Relaxed point defects in Bi2ZnO5 (Pbca)

Each is one defect in a periodic cell, named by the atoms that it adds and removes. Nearby atoms may have rearranged, and its site needn't be the most stable one. Unless it was free, the lattice is the bulk crystal's, which may come from another functional.

One Zn vacancy (Bi32O80Zn15, charge +2), loosely relaxed in r2SCAN:
127
Lattice="-11.0477 0 0 -5.5238 0 10.0738 0 16.0292 0" pbc="T T T"
O -1.025 2.236 0
O -3.728 5.752 0.036
O -6.964 2.837 0.065
O -6.553 7.234 0.125
O -4.639 13.781 0.069
O -7.342 15.253 0.144
O -0.76 7.011 0.235
O -1.804 15.165 0.174
Bi -7.787 1.096 1.141
Bi -11.533 8.964 1.147
Bi -2.206 0.997 1.237
Bi -6.121 9.048 1.184
Bi -3.381 12.061 1.29
Bi -4.921 3.909 1.374
Bi -10.507 3.969 1.42
Zn -2.447 6.347 1.406
Zn -7.922 6.351 1.364
Bi -8.872 12.068 1.354
Zn -11.357 14.421 1.383
Zn -5.881 14.483 1.407
O -10.802 10.862 1.814
O -5.356 10.895 1.899
O -2.955 2.81 2.037
O -6.013 0.31 2.097
O -11.546 0.162 2.241
O -8.724 2.677 2.215
O -7.777 8.157 2.229
O -2.214 8.159 2.159
O -1.737 13.252 2.237
O -12.099 5.244 2.347
O -6.532 5.222 2.261
O -7.249 13.351 2.391
O -8.784 0.056 2.729
O -3.796 5.231 2.745
O -9.305 5.346 2.663
O -4.465 13.249 2.724
O -10.057 13.262 2.718
O -5.003 8.197 2.785
O -3.289 0.149 2.914
O -10.547 8.294 2.922
O -2.576 10.846 3.022
O -8.034 10.851 3.06
O -5.768 2.846 3.198
O -11.284 2.87 3.151
Zn -10.697 6.44 3.644
Zn -5.188 6.394 3.586
Bi -11.678 11.989 3.601
Zn -3.081 14.38 3.641
Bi -2.178 4.019 3.738
Bi -7.694 4.08 3.695
Bi -6.07 11.999 3.656
Zn -8.638 14.341 3.653
Bi -10.373 1.044 3.792
Bi -3.292 9.031 3.8
Bi -5.032 0.956 3.884
Bi -8.776 9.059 3.884
O -3.664 7.183 4.818
O -4.794 14.993 4.781
O -9.239 7.244 4.915
O -9.97 15.235 4.871
O -11.903 5.777 5.039
O -6.403 5.797 5.008
O -12.817 13.772 4.964
O -6.758 0.698 5.15
O -12.039 0.835 5.145
O -9.301 2.25 5.125
O -12.645 8.891 5.135
O -4.44 10.237 5.091
O -3.917 2.1 5.234
O -7.134 8.839 5.194
O -9.812 10.476 5.239
O -7.74 13.45 5.272
Bi -13.079 7.044 6.181
Bi -11.628 15.02 6.161
Bi -7.586 6.995 6.27
Bi -6.291 14.95 6.294
Zn -13.499 1.549 6.368
Bi -4.942 4.005 6.377
Zn -5.723 9.638 6.44
Zn -11.253 9.701 6.434
Bi -14.403 12.026 6.383
Zn -8.044 1.628 6.507
Bi -10.416 3.891 6.456
Bi -8.866 12.055 6.573
O -10.756 13.029 6.749
O -8.454 5.203 6.95
O -14.041 5.292 6.975
O -5.383 13.188 6.973
O -12.301 2.925 7.069
O -13.437 15.788 7.131
O -7.223 10.864 7.199
O -6.517 2.754 7.296
O -11.42 7.892 7.261
O -5.95 7.913 7.344
O -12.745 10.792 7.259
O -7.914 15.867 7.316
O -9.214 2.77 7.802
O -14.21 7.914 7.75
O -4.484 10.802 7.837
O -5.11 15.896 7.786
O -8.699 7.834 7.884
O -9.949 10.775 7.925
O -10.763 15.685 7.911
O -14.916 2.915 7.97
O -5.703 5.225 8.082
O -11.367 5.144 8.245
O -13.608 13.18 8.155
O -8.147 13.224 8.203
Bi -13.238 4.068 8.562
Zn -14.056 9.649 8.644
Zn -5.318 1.627 8.674
Bi -7.698 3.992 8.723
Zn -8.524 9.583 8.712
Bi -11.676 12.031 8.705
Bi -6.109 12.052 8.744
Bi -15.799 6.927 8.807
Bi -14.462 15.03 8.822
Bi -10.412 7.001 8.909
Bi -9.047 15.123 8.964
O -14.377 5.516 9.832
O -14.922 0.846 9.873
O -7.118 10.145 9.893
O -9.381 0.881 10.039
O -15.332 8.706 9.958
O -9.971 8.839 9.96
O -12.758 10.294 9.963
O -15.664 13.782 10.035

One Zn vacancy (Bi32O80Zn15, charge +4), relaxed in r2SCAN:
127
Lattice="-11.0477 0 0 -5.5238 0 10.0738 0 16.0292 0" pbc="T T T"
O -3.625 5.705 0.006
O -4.646 13.784 0.08
O -6.489 7.209 0.171
O -7.419 15.225 0.17
O -1.824 15.187 0.154
O -0.702 6.951 0.268
Bi -7.848 1.09 1.125
Bi -11.49 8.953 1.14
Bi -2.225 1.005 1.207
Bi -6.086 9.054 1.216
Bi -3.376 12.054 1.323
Bi -4.934 3.901 1.354
Bi -10.518 4.043 1.435
Zn -7.9 6.369 1.37
Bi -8.869 12.092 1.363
Zn -11.382 14.434 1.365
Zn -5.906 14.48 1.397
Zn -2.419 6.339 1.457
O -10.767 10.851 1.84
O -5.349 10.9 1.934
O -2.925 2.855 1.988
O -6.056 0.322 2.059
O -8.73 2.754 2.134
O -2.19 8.168 2.131
O -11.568 0.194 2.214
O -7.751 8.175 2.238
O -1.74 13.263 2.241
O -6.512 5.232 2.275
O -7.25 13.378 2.429
O -12.071 5.332 2.522
O -9.266 5.364 2.648
O -3.805 5.214 2.706
O -4.462 13.249 2.736
O -10.06 13.31 2.699
O -8.814 0.168 2.799
O -4.958 8.183 2.836
O -3.338 0.174 2.874
O -10.525 8.265 2.915
O -11.324 2.886 3.117
O -2.543 10.825 3.057
O -8.027 10.884 3.058
O -5.77 2.846 3.159
Zn -5.178 6.38 3.586
Bi -11.664 12.012 3.602
Zn -3.094 14.411 3.628
Bi -2.227 3.977 3.724
Bi -7.689 4.067 3.667
Zn -10.642 6.406 3.689
Bi -6.077 12.029 3.674
Zn -8.671 14.401 3.654
Bi -10.474 1.081 3.821
Bi -3.211 8.975 3.823
Bi -5.095 0.947 3.861
Bi -8.781 9.095 3.865
O -3.457 7.011 4.748
O -4.844 15.022 4.767
O -9.254 7.281 4.917
O -9.985 15.321 4.914
O -6.407 5.792 5.031
O -12.84 13.797 4.959
O -6.83 0.725 5.133
O -12.131 0.822 5.128
O -12.519 8.759 5.132
O -3.953 2.122 5.174
O -9.491 2.462 5.215
O -7.138 8.856 5.188
O -4.34 10.129 5.158
O -9.82 10.475 5.227
O -11.536 5.483 5.315
O -7.767 13.483 5.255
Bi -12.985 6.975 6.239
Bi -7.61 7.023 6.237
Bi -11.666 15.016 6.182
Bi -4.964 3.986 6.33
Bi -6.344 14.969 6.29
Zn -13.572 1.551 6.356
Zn -11.227 9.679 6.446
Bi -14.409 12.011 6.371
Zn -8.136 1.651 6.485
Zn -5.721 9.638 6.452
Bi -10.45 3.971 6.592
Bi -8.883 12.059 6.558
O -10.78 13.035 6.741
O -8.612 5.17 6.897
O -12.287 2.982 6.959
O -14.018 5.251 6.965
O -5.406 13.206 6.953
O -13.457 15.819 7.148
O -6.568 2.763 7.235
O -12.749 10.768 7.239
O -7.237 10.863 7.198
O -11.353 7.853 7.305
O -5.927 7.871 7.299
O -7.964 15.906 7.31
O -14.173 7.871 7.745
O -4.487 10.8 7.835
O -5.137 15.899 7.763
O -14.88 2.844 7.868
O -9.301 2.799 7.891
O -8.629 7.809 7.923
O -9.956 10.761 7.918
O -10.811 15.695 7.924
O -5.703 5.18 8.094
O -13.615 13.189 8.125
O -8.156 13.246 8.185
O -11.347 5.131 8.275
Zn -5.338 1.619 8.629
Bi -13.263 4.029 8.574
Zn -14.037 9.634 8.626
Bi -7.65 3.98 8.733
Zn -8.505 9.609 8.706
Bi -11.691 12.013 8.7
Bi -6.106 12.064 8.736
Bi -15.797 6.92 8.793
Bi -14.499 15.016 8.805
Bi -10.342 7.011 8.97
Bi -9.075 15.123 8.953
O -14.356 5.488 9.828
O -14.979 0.84 9.862
O -15.304 8.683 9.939
O -7.07 10.126 9.881
O -9.377 0.932 9.984
O -6.589 2.278 9.999
O -9.915 8.838 10.001
O -12.722 10.263 9.951
O -15.708 13.774 10.007
O -12.468 2.784 10.07

One Zn vacancy (Bi32O80Zn15, charge -2), loosely relaxed in r2SCAN:
127
Lattice="-11.0477 0 0 -5.5238 0 10.0738 0 16.0292 0" pbc="T T T"
O -3.702 5.796 0.03
O -10.058 13.804 0.042
O -6.576 2.417 0.118
O -9.257 5.794 0.082
O -6.537 7.166 0.142
O -1.014 7.172 0.145
O -4.547 13.791 0.09
O -1.729 15.143 0.132
O -7.27 15.188 0.174
Bi -7.644 1.039 1.188
Bi -2.13 0.985 1.177
Bi -11.673 9.015 1.173
Bi -6.144 9.014 1.172
Bi -4.914 3.878 1.304
Bi -8.92 11.997 1.342
Bi -10.428 3.964 1.392
Zn -7.969 6.358 1.419
Zn -2.469 6.361 1.427
Bi -3.396 12.029 1.354
Zn -11.341 14.385 1.398
Zn -5.831 14.396 1.417
O -10.885 10.833 1.929
O -5.348 10.827 1.94
O -2.934 2.793 1.96
O -8.596 2.725 2.115
O -11.512 0.126 2.234
O -6.558 5.171 2.221
O -7.805 8.148 2.245
O -2.293 8.159 2.24
O -7.26 13.219 2.249
O -6.003 0.123 2.271
O -12.071 5.229 2.275
O -1.739 13.242 2.256
O -8.761 0.087 2.741
O -3.792 5.213 2.744
O -3.219 0.133 2.818
O -9.309 5.228 2.805
O -10.574 8.153 2.788
O -5.053 8.152 2.784
O -10.029 13.231 2.761
O -4.499 13.235 2.801
O -11.26 2.812 3.122
O -5.706 2.797 3.081
O -8.122 10.829 3.088
O -2.603 10.844 3.11
Zn -5.208 6.344 3.571
Zn -10.753 6.376 3.635
Zn -8.57 14.371 3.597
Zn -3.056 14.394 3.635
Bi -7.662 3.985 3.694
Bi -2.165 3.985 3.684
Bi -11.68 12.005 3.68
Bi -6.149 11.994 3.677
Bi -10.391 0.996 3.825
Bi -4.893 0.993 3.853
Bi -8.913 9.019 3.852
Bi -3.394 9.028 3.853
O -6.475 5.82 4.949
O -9.299 7.186 4.888
O -3.791 7.189 4.874
O -9.993 15.157 4.86
O -4.512 15.172 4.899
O -12.042 5.808 4.981
O -12.833 13.798 4.977
O -7.302 13.799 4.969
O -9.245 2.193 5.079
O -3.733 2.211 5.079
O -10.094 10.246 5.07
O -4.554 10.251 5.106
O -12.055 0.806 5.155
O -6.556 0.863 5.193
O -12.785 8.875 5.19
O -7.257 8.893 5.198
Bi -13.19 7.022 6.225
Bi -7.624 7.025 6.218
Bi -11.64 15.012 6.212
Bi -6.17 15.042 6.225
Zn -13.488 1.611 6.426
Bi -10.387 3.953 6.403
Bi -4.877 4.03 6.42
Bi -14.435 12.059 6.419
Bi -8.912 12.056 6.396
Zn -8.002 1.656 6.51
Zn -11.336 9.649 6.46
Zn -5.808 9.677 6.491
O -10.934 13.085 6.851
O -8.382 5.24 6.981
O -14.058 5.297 7.038
O -5.378 13.211 6.963
O -12.209 2.961 7.053
O -13.377 15.846 7.217
O -6.485 2.777 7.327
O -11.523 7.878 7.29
O -5.985 7.899 7.302
O -12.797 10.79 7.307
O -7.257 10.817 7.313
O -7.825 15.889 7.278
O -9.184 2.825 7.747
O -14.822 2.783 7.819
O -14.282 7.931 7.822
O -8.761 7.903 7.804
O -10.015 10.777 7.798
O -4.511 10.84 7.845
O -5.064 15.879 7.844
O -10.648 15.767 7.863
O -11.166 5.193 8.128
O -5.68 5.212 8.133
O -8.176 13.234 8.138
O -13.634 13.203 8.158
Zn -5.222 1.646 8.656
Bi -13.117 3.973 8.679
Bi -7.669 4.016 8.716
Zn -14.111 9.687 8.67
Zn -8.568 9.656 8.653
Bi -11.651 12.052 8.68
Bi -6.189 12.101 8.713
Bi -15.908 7.001 8.886
Bi -10.395 7.001 8.875
Bi -14.413 15.048 8.888
Bi -8.973 15.1 8.91
O -14.817 0.865 9.907
O -15.528 8.862 9.935
O -10.011 8.859 9.921
O -9.286 0.869 9.976
O -12.829 10.258 10.031
O -7.314 10.25 10.023
O -6.452 2.224 10.064

One Zn vacancy (Bi32O80Zn15, charge +3, atomic moments summing to 0.9 μB), loosely relaxed in r2SCAN:
127
Lattice="-11.0477 0 0 -5.5238 0 10.0738 0 16.0292 0" pbc="T T T"
O -6.989 2.827 0.052
O -4.632 13.793 0.084
O -7.371 15.25 0.148
O -0.743 6.998 0.246
O -6.495 7.19 0.161
O -1.802 15.2 0.16
Bi -7.821 1.088 1.141
Bi -11.518 8.97 1.145
Bi -2.229 1.01 1.224
Bi -6.1 9.04 1.193
Bi -3.377 12.067 1.304
Bi -4.937 3.898 1.365
Bi -10.499 3.994 1.443
Zn -2.428 6.347 1.409
Zn -7.914 6.353 1.372
Bi -8.871 12.078 1.356
Zn -11.36 14.445 1.377
Zn -5.893 14.484 1.404
O -10.793 10.866 1.818
O -5.346 10.889 1.903
O -2.943 2.837 2.019
O -6.031 0.32 2.082
O -2.202 8.161 2.15
O -11.548 0.208 2.207
O -8.736 2.682 2.22
O -7.766 8.158 2.228
O -1.735 13.271 2.239
O -6.529 5.219 2.274
O -12.083 5.282 2.404
O -7.246 13.356 2.399
O -8.802 0.07 2.745
O -3.8 5.24 2.701
O -9.291 5.352 2.673
O -4.461 13.247 2.74
O -10.057 13.282 2.705
O -4.987 8.195 2.807
O -3.311 0.167 2.901
O -10.541 8.291 2.921
O -2.555 10.838 3.032
O -8.033 10.859 3.055
O -11.3 2.888 3.164
O -5.762 2.852 3.191
Zn -5.181 6.391 3.585
Bi -11.669 12.005 3.601
Zn -3.085 14.398 3.641
Bi -2.198 4.026 3.733
Bi -7.689 4.079 3.698
Zn -10.694 6.442 3.657
Bi -6.072 11.997 3.653
Zn -8.645 14.347 3.657
Bi -10.397 1.055 3.799
Bi -3.262 9.012 3.81
Bi -5.064 0.952 3.88
Bi -8.775 9.072 3.873
O -3.59 7.119 4.789
O -4.804 15.013 4.781
O -9.234 7.249 4.911
O -9.977 15.256 4.881
O -6.401 5.792 5.015
O -12.826 13.783 4.965
O -6.795 0.699 5.138
O -12.067 0.826 5.131
O -11.797 5.707 5.141
O -12.605 8.845 5.139
O -4.406 10.204 5.111
O -3.942 2.112 5.22
O -9.369 2.295 5.166
O -7.131 8.848 5.192
O -9.808 10.473 5.237
O -7.743 13.458 5.27
Bi -13.05 7.021 6.205
Bi -11.636 15.015 6.169
Zn -13.524 1.539 6.334
Bi -7.586 7.009 6.255
Bi -6.311 14.955 6.29
Bi -4.94 3.992 6.362
Zn -5.719 9.64 6.448
Zn -11.238 9.691 6.441
Bi -14.4 12.021 6.384
Zn -8.085 1.623 6.496
Bi -10.457 3.925 6.494
Bi -8.875 12.053 6.574
O -10.761 13.028 6.747
O -8.493 5.193 6.945
O -12.321 2.937 7.035
O -14.055 5.285 6.993
O -5.386 13.197 6.968
O -13.445 15.799 7.132
O -7.225 10.866 7.198
O -6.54 2.75 7.251
O -11.397 7.877 7.284
O -5.925 7.885 7.319
O -12.743 10.783 7.253
O -7.933 15.876 7.314
O -9.242 2.785 7.838
O -14.194 7.897 7.76
O -4.484 10.797 7.836
O -5.123 15.903 7.775
O -8.669 7.826 7.889
O -9.951 10.763 7.926
O -10.784 15.684 7.922
O -14.926 2.901 7.956
O -5.736 5.192 8.111
O -13.61 13.181 8.151
O -8.15 13.23 8.201
O -11.363 5.124 8.263
Bi -13.257 4.055 8.57
Zn -14.049 9.645 8.641
Zn -5.332 1.624 8.661
Bi -7.678 3.991 8.681
Zn -8.52 9.586 8.717
Bi -11.678 12.021 8.7
Bi -6.104 12.055 8.746
Bi -15.798 6.923 8.814
Bi -14.478 15.026 8.81
Bi -10.375 6.984 8.917
Bi -9.056 15.127 8.962
O -14.373 5.509 9.836
O -14.958 0.842 9.876
O -7.102 10.143 9.887
O -9.385 0.914 10.013
O -6.594 2.298 10.017
O -9.139 5.691 10.035
O -15.323 8.702 9.955
O -9.935 8.806 9.979
O -12.731 10.269 9.952
O -15.679 13.785 10.026

One Zn vacancy (Bi32O80Zn15, charge -1, atomic moments summing to 0.9 μB), loosely relaxed in r2SCAN:
127
Lattice="-11.0477 0 0 -5.5238 0 10.0738 0 16.0292 0" pbc="T T T"
O -3.712 5.78 0.039
O -10.069 13.813 0.041
O -6.692 2.538 0.078
O -6.534 7.179 0.146
O -4.564 13.803 0.09
O -1.746 15.158 0.138
O -0.942 7.105 0.179
O -7.287 15.226 0.162
Bi -2.151 0.99 1.182
Bi -7.694 1.056 1.181
Bi -11.648 8.994 1.173
Bi -6.141 9.029 1.184
Bi -4.895 3.909 1.328
Bi -8.912 12 1.343
Bi -3.392 12.043 1.347
Bi -10.447 3.947 1.405
Zn -2.457 6.35 1.432
Zn -7.96 6.355 1.404
Zn -11.347 14.396 1.399
Zn -5.848 14.42 1.407
O -10.865 10.818 1.928
O -5.337 10.839 1.939
O -2.929 2.805 1.973
O -8.622 2.721 2.136
O -11.519 0.146 2.229
O -6.001 0.184 2.211
O -6.545 5.189 2.236
O -7.798 8.139 2.243
O -2.28 8.15 2.227
O -12.073 5.223 2.306
O -7.257 13.237 2.251
O -1.735 13.25 2.258
O -8.767 0.091 2.756
O -3.237 0.149 2.83
O -9.303 5.249 2.76
O -3.789 5.215 2.751
O -10.562 8.144 2.796
O -5.044 8.161 2.789
O -10.029 13.234 2.758
O -4.496 13.251 2.791
O -11.26 2.823 3.135
O -5.717 2.819 3.098
O -8.099 10.823 3.077
O -2.594 10.845 3.097
Zn -10.742 6.371 3.638
Zn -5.205 6.362 3.58
Zn -8.584 14.369 3.608
Zn -3.062 14.403 3.638
Bi -7.667 4.006 3.693
Bi -2.163 3.978 3.703
Bi -11.675 12 3.674
Bi -6.14 12.004 3.672
Bi -10.403 0.996 3.832
Bi -3.376 9.032 3.843
Bi -4.922 0.999 3.855
Bi -8.897 9.018 3.851
O -9.276 7.171 4.883
O -3.751 7.17 4.855
O -10 15.17 4.869
O -4.539 15.179 4.89
O -11.985 5.776 5.024
O -6.444 5.802 4.98
O -12.842 13.801 4.979
O -7.315 13.793 4.976
O -9.284 2.216 5.108
O -3.774 2.212 5.109
O -10.076 10.242 5.069
O -4.534 10.237 5.112
O -12.069 0.802 5.154
O -6.592 0.851 5.178
O -12.755 8.867 5.174
O -7.243 8.879 5.203
Bi -13.16 7.027 6.212
Bi -7.618 7.019 6.226
Bi -11.647 15.003 6.22
Bi -6.187 15.033 6.23
Zn -13.505 1.592 6.408
Bi -10.378 3.941 6.422
Bi -4.907 4.029 6.398
Bi -14.433 12.053 6.422
Bi -8.907 12.058 6.398
Zn -8.015 1.649 6.504
Zn -11.323 9.653 6.458
Zn -5.798 9.669 6.494
O -10.932 13.085 6.855
O -12.234 2.967 7.024
O -8.407 5.227 6.976
O -14.052 5.278 7.017
O -5.374 13.217 6.974
O -13.387 15.847 7.218
O -6.502 2.782 7.308
O -11.49 7.866 7.281
O -5.965 7.883 7.305
O -12.793 10.781 7.307
O -7.252 10.812 7.312
O -7.835 15.894 7.283
O -14.844 2.81 7.848
O -9.196 2.814 7.775
O -14.254 7.911 7.811
O -8.731 7.876 7.839
O -10.012 10.768 7.797
O -5.073 15.895 7.831
O -4.507 10.829 7.852
O -10.659 15.781 7.863
O -5.679 5.198 8.128
O -8.176 13.235 8.144
O -11.225 5.173 8.155
O -13.629 13.206 8.161
Bi -13.159 3.997 8.63
Zn -5.252 1.644 8.661
Bi -7.668 4.013 8.725
Zn -14.1 9.674 8.666
Zn -8.562 9.656 8.652
Bi -11.647 12.047 8.683
Bi -6.187 12.094 8.719
Bi -15.876 6.976 8.871
Bi -10.395 7.011 8.895
Bi -14.433 15.044 8.877
Bi -8.986 15.098 8.907
O -14.848 0.874 9.902
O -15.486 8.811 9.941
O -10.003 8.863 9.931
O -9.305 0.879 9.974
O -14.641 5.697 10.034
O -7.28 10.217 10.01
O -12.826 10.255 10.03
O -6.486 2.239 10.053

One O vacancy (Bi32O79Zn16, charge +2), loosely relaxed in r2SCAN:
127
Lattice="-11.0477 0 0 -5.5238 0 10.0738 0 16.0292 0" pbc="T T T"
O -4.548 13.8 0.036
O -3.721 5.802 0.053
O -10.061 13.802 0.082
O -0.99 7.143 0.197
O -6.2 7.514 0.189
O -7.256 15.186 0.155
O -1.733 15.184 0.16
Bi -7.658 1.008 1.182
Bi -2.135 1.01 1.184
Bi -11.68 9.028 1.178
Bi -8.928 12.072 1.299
Bi -3.312 12.065 1.335
Bi -10.462 3.96 1.387
Bi -4.899 3.967 1.365
Zn -7.982 6.268 1.382
Zn -11.332 14.411 1.433
Zn -5.805 14.407 1.398
Zn -2.473 6.373 1.453
Bi -6.467 9.195 1.49
O -8.473 2.823 1.926
O -2.923 2.84 1.913
O -10.866 10.844 1.914
O -5.275 10.885 1.857
O -5.997 0.141 2.244
O -11.505 0.158 2.236
O -6.549 5.238 2.24
O -2.376 8.204 2.173
O -7.256 13.236 2.247
O -12.091 5.232 2.286
O -7.922 7.948 2.301
O -1.704 13.28 2.288
O -8.749 0.148 2.796
O -3.227 0.156 2.795
O -9.34 5.213 2.782
O -3.81 5.244 2.779
O -5.129 8.24 2.827
O -7.888 10.537 2.847
O -9.977 13.208 2.81
O -4.476 13.275 2.767
O -10.665 8.168 2.854
O -11.229 2.823 3.116
O -5.706 2.825 3.095
O -2.577 10.86 3.092
Zn -10.779 6.347 3.623
Zn -5.266 6.407 3.603
Zn -8.557 14.403 3.623
Zn -3.031 14.416 3.634
Bi -7.68 3.976 3.665
Bi -2.172 3.984 3.69
Bi -11.67 11.999 3.689
Bi -6.08 12.069 3.662
Bi -4.904 1.005 3.846
Bi -3.388 9.052 3.845
Bi -10.418 1.003 3.854
Bi -8.969 8.971 3.885
O -3.819 7.201 4.859
O -10 15.181 4.889
O -4.489 15.189 4.885
O -12.038 5.764 4.996
O -6.535 5.797 5.002
O -9.368 7.161 4.955
O -12.824 13.797 4.998
O -7.293 13.784 4.987
O -9.269 2.237 5.096
O -3.736 2.231 5.063
O -10.06 10.288 5.066
O -4.561 10.283 5.06
O -12.077 0.832 5.174
O -6.555 0.846 5.186
O -12.789 8.855 5.196
O -7.305 8.855 5.218
Bi -13.218 6.991 6.197
Bi -11.657 15.026 6.216
Bi -6.138 15.035 6.215
Bi -7.674 7.013 6.258
Zn -13.533 1.612 6.427
Bi -10.467 3.964 6.391
Bi -4.922 4.024 6.37
Zn -5.778 9.646 6.429
Bi -14.386 12.047 6.402
Bi -8.906 12.108 6.406
Zn -8 1.63 6.453
Zn -11.327 9.64 6.45
O -14.01 5.174 6.957
O -10.869 13.196 6.976
O -5.315 13.22 6.962
O -8.612 5.345 7.145
O -7.194 10.855 7.237
O -12.09 2.743 7.289
O -6.587 2.812 7.278
O -11.51 7.834 7.258
O -12.746 10.793 7.305
O -13.344 15.863 7.26
O -7.817 15.876 7.269
O -6.065 7.924 7.351
O -14.877 2.747 7.763
O -9.321 2.791 7.821
O -14.296 7.871 7.806
O -9.984 10.758 7.847
O -4.473 10.793 7.795
O -10.573 15.882 7.829
O -5.061 15.868 7.848
O -8.785 7.957 7.961
O -5.718 5.213 8.123
O -11.303 5.118 8.18
O -13.644 13.18 8.191
O -8.094 13.209 8.15
Zn -8.377 9.748 8.472
Zn -5.248 1.625 8.642
Zn -14.087 9.645 8.627
Zn -10.763 1.627 8.662
Bi -13.265 3.954 8.709
Bi -7.663 4.002 8.745
Bi -11.646 12.047 8.725
Bi -6.085 12.086 8.677
Bi -10.396 6.865 8.773
Bi -4.891 7.003 8.894
Bi -14.421 15.029 8.891
Bi -8.903 15.035 8.893
O -14.822 0.857 9.903
O -9.307 0.851 9.919
O -15.528 8.856 9.931
O -12.01 2.234 10.034
O -6.492 2.23 10.012
O -14.677 5.773 10.035
O -12.826 10.248 9.99
O -7.391 10.234 10.045

One O vacancy (Bi32O79Zn16, charge -2), loosely relaxed in r2SCAN:
127
Lattice="-11.0477 0 0 -5.5238 0 10.0738 0 16.0292 0" pbc="T T T"
O -10.142 13.815 0.018
O -4.599 13.826 0.046
O -3.66 5.533 0.127
O -9.362 5.77 0.093
O -6.698 6.93 0.104
O -1.056 7.161 0.111
O -7.285 15.172 0.173
O -1.76 15.179 0.186
Bi -6.202 8.977 1.064
Bi -7.66 1.008 1.186
Bi -2.132 1.019 1.198
Bi -0.688 9.018 1.161
Bi -8.895 12.002 1.345
Bi -10.413 3.976 1.363
Bi -4.868 3.997 1.401
Zn -8.014 6.328 1.442
Zn -2.437 6.306 1.41
Bi -3.418 12.033 1.359
Zn -11.338 14.396 1.455
Zn -5.819 14.408 1.451
O -10.932 10.874 1.853
O -5.308 10.953 1.932
O -8.432 2.818 1.959
O -2.911 2.822 1.972
O -2.376 8.141 2.152
O -7.864 8.163 2.188
O -11.517 0.153 2.262
O -5.988 0.164 2.253
O -12.046 5.21 2.275
O -6.525 5.231 2.336
O -7.264 13.27 2.284
O -1.735 13.278 2.303
O -8.758 0.125 2.79
O -3.227 0.161 2.819
O -9.296 5.22 2.77
O -10.64 8.2 2.801
O -10.038 13.261 2.788
O -4.483 13.323 2.785
O -3.772 5.2 2.862
O -5.074 8.185 2.877
O -2.576 10.825 3.043
O -11.191 2.821 3.136
O -8.119 10.858 3.078
O -5.693 2.819 3.201
Zn -10.742 6.393 3.601
Zn -5.212 6.398 3.645
Bi -11.681 11.98 3.648
Bi -6.101 11.983 3.641
Zn -8.575 14.372 3.629
Zn -3.032 14.41 3.631
Bi -7.644 3.993 3.718
Bi -2.105 3.993 3.727
Bi -8.896 9.022 3.821
Bi -3.409 9.02 3.829
Bi -10.404 1.002 3.868
Bi -4.898 1 3.89
O -9.279 7.17 4.826
O -3.793 7.181 4.94
O -10.008 15.188 4.908
O -4.504 15.174 4.914
O -12.018 5.783 4.954
O -6.462 5.766 5.012
O -12.839 13.804 5.013
O -9.224 2.2 5.095
O -3.715 2.201 5.125
O -12.789 8.887 5.109
O -7.226 8.887 5.13
O -10.048 10.242 5.088
O -4.508 10.311 5.074
O -7.375 13.79 5.064
O -12.067 0.839 5.203
O -6.579 0.814 5.191
Bi -13.172 7.037 6.21
Bi -7.623 7.028 6.196
Bi -11.667 15.021 6.234
Bi -6.172 15.021 6.24
Bi -10.414 4.027 6.385
Bi -4.87 4.042 6.396
Zn -11.331 9.618 6.424
Zn -5.777 9.674 6.392
Bi -14.415 12.062 6.38
Bi -8.947 12.071 6.4
Zn -13.509 1.639 6.501
Zn -7.979 1.639 6.486
O -8.475 5.184 6.944
O -13.957 5.206 6.986
O -10.868 13.217 6.99
O -5.335 13.246 7.023
O -11.535 7.84 7.213
O -12.752 10.833 7.224
O -7.206 10.865 7.213
O -12.069 2.774 7.311
O -6.518 2.784 7.276
O -5.953 7.936 7.273
O -13.338 15.877 7.296
O -7.811 15.896 7.328
O -8.71 7.888 7.732
O -14.823 2.813 7.838
O -9.298 2.775 7.802
O -4.503 10.834 7.789
O -10.578 15.9 7.838
O -5.049 15.918 7.817
O -14.268 7.893 7.86
O -9.996 10.733 7.867
O -11.183 5.128 8.121
O -5.716 5.245 8.069
O -13.64 13.207 8.163
O -8.116 13.215 8.153
Zn -8.364 9.635 8.375
Zn -5.227 1.668 8.644
Zn -10.75 1.657 8.655
Bi -13.144 4.077 8.722
Bi -7.665 4.065 8.686
Zn -14.159 9.685 8.655
Bi -11.709 12.002 8.741
Bi -6.135 12.068 8.709
Bi -4.896 7.031 8.878
Bi -14.456 15.028 8.897
Bi -8.928 15.03 8.914
Bi -10.431 6.924 8.956
O -14.846 0.851 9.929
O -9.314 0.863 9.937
O -15.602 8.893 9.921
O -12.023 2.219 10.019
O -6.49 2.221 10.029
O -7.442 10.184 9.978
O -13.005 10.443 9.987
